Relaxed point defects in NaCSO3F3 (R-3)

Each is one defect in a periodic cell, named by the atoms that it adds and removes. Nearby atoms may have rearranged, and its site needn't be the most stable one. Unless it was free, the lattice is the bulk crystal's, which may come from another functional.

One Na vacancy (C16F48Na15O48S16, charge -1), relaxed in r2SCAN+rVV10:
143
Lattice="2.5979 -7.4995 10.3917 -7.7937 1.4999 10.3917 -10.3916 -8.9994 0" pbc="T T T"
F -2.242 -2.647 1.105
F -6.499 -5.878 1.178
F -4.509 -4.972 1.183
C -5.244 -5.998 1.638
C -2.756 -1.505 1.593
S -2.667 -1.522 3.426
S -5.248 -5.993 3.476
O -8.414 -9.31 3.723
O -11.112 -7.125 3.706
O -1.258 -1.563 3.707
O -5.98 -7.188 3.843
O -8.979 -5.96 3.843
O -3.838 -6.023 3.831
O -5.916 -4.753 3.832
O -3.397 -2.726 3.805
O -3.332 -0.294 3.828
Na -5.246 -8.979 5.122
Na -2.584 -4.481 5.133
Na -12.695 -7.661 5.208
Na -8.088 -7.669 5.232
Na -7.807 -4.547 5.209
Na -5.21 -3.005 5.223
Na 0.002 -2.674 5.213
O -4.5 -7.254 6.547
O -6.622 -6.053 6.542
O -1.424 -5.98 6.534
O -4.515 -4.822 6.527
O 0.675 -4.739 6.53
O -7.034 -11.738 6.578
O -7.009 -9.305 6.562
O -11.823 -5.907 6.556
O -9.703 -4.712 6.588
O -1.959 -2.779 6.556
O -7.125 -2.725 6.553
O -4.052 -1.538 6.583
O -9.129 -10.492 6.658
O -12.316 -9.348 6.651
O -9.737 -7.15 6.674
S -5.217 -6.04 6.897
S -0.016 -5.96 6.891
S -7.797 -1.49 6.916
S -7.723 -10.51 6.953
S -10.426 -5.922 6.96
S -2.642 -1.558 6.952
C -5.208 -6.021 8.736
C -0.013 -5.971 8.731
C -13.06 -10.615 8.786
C -7.655 -10.503 8.787
C -10.477 -5.858 8.795
C -7.793 -1.496 8.755
F -6.386 -10.626 9.215
F -3.141 -9.334 9.175
F -5.922 -7.056 9.204
F -16.298 -7.014 9.189
F -0.749 -7.003 9.174
F -14.308 -6.105 9.204
F -3.948 -6.117 9.188
F 1.244 -6.1 9.182
F -5.749 -4.877 9.182
F -0.535 -4.826 9.194
F -11.009 -4.698 9.217
F -3.413 -2.648 9.216
F -8.53 -2.522 9.206
F -6.534 -1.628 9.199
F -8.309 -0.346 9.213
F -8.379 -11.53 9.263
F -11.811 -10.747 9.259
F -13.587 -9.472 9.257
F -8.168 -9.355 9.259
F -11.217 -6.874 9.266
F -9.227 -5.966 9.278
F -7.151 -14.486 11.516
F -8.942 -13.233 11.491
F -16.756 -8.988 11.511
F -14.757 -8.108 11.509
F 0.55 -7.97 11.504
F -12.263 -12.492 11.582
F -6.959 -12.31 11.587
F -14.995 -10.284 11.571
F -9.867 -10.151 11.557
F -4.636 -10.126 11.588
F -11.647 -8.879 11.555
F -6.436 -8.881 11.584
F -1.432 -8.888 11.572
F -9.657 -7.972 11.553
F -4.46 -7.947 11.593
F -2.073 -5.672 11.566
F -12.511 -5.649 11.584
F -7.286 -5.633 11.575
F -3.857 -4.407 11.585
F -9.058 -4.348 11.591
F -7.06 -3.459 11.56
C -7.7 -13.357 11.989
C -15.508 -9.114 11.988
C -10.39 -9 12.006
C -5.18 -8.986 12.041
C -7.796 -4.477 12.029
C -2.597 -4.527 12.032
S -7.775 -13.424 13.821
S -15.533 -9.045 13.822
S -10.39 -8.994 13.847
S -12.977 -13.541 13.871
S -5.188 -8.987 13.88
S -7.779 -4.467 13.868
O -11.573 -13.58 14.226
O -13.655 -12.309 14.24
O -8.456 -12.19 14.193
O -16.255 -10.242 14.219
O -11.094 -10.21 14.211
O -5.896 -10.2 14.24
O -14.124 -9.071 14.195
O -8.983 -8.993 14.211
O -3.785 -8.986 14.25
O -11.09 -7.773 14.205
O -5.892 -7.765 14.233
O -8.513 -5.671 14.228
O -3.323 -5.743 14.223
O -6.371 -4.514 14.22
O -8.446 -3.233 14.231
Na -10.388 -12.045 15.509
Na -15.601 -11.973 15.592
Na -12.974 -10.509 15.596
Na -7.793 -10.482 15.609
Na -7.797 -7.473 15.558
Na -2.538 -7.483 15.602
Na -10.412 -5.987 15.58
Na -5.182 -5.995 15.61
O -12.234 -14.707 16.933
O -14.355 -13.499 16.928
O -12.251 -12.272 16.935
O -9.721 -10.215 16.918
O -11.805 -8.954 16.912
O -6.606 -8.953 16.947
O -9.672 -7.78 16.923
O -4.469 -7.787 16.949
O -7.1 -5.679 16.925
S -12.946 -13.496 17.29
S -10.402 -8.985 17.279
C -12.962 -13.487 19.13
C -10.407 -8.984 19.118
F -13.49 -12.334 19.569
F -11.138 -10.013 19.572
F -9.151 -9.1 19.574
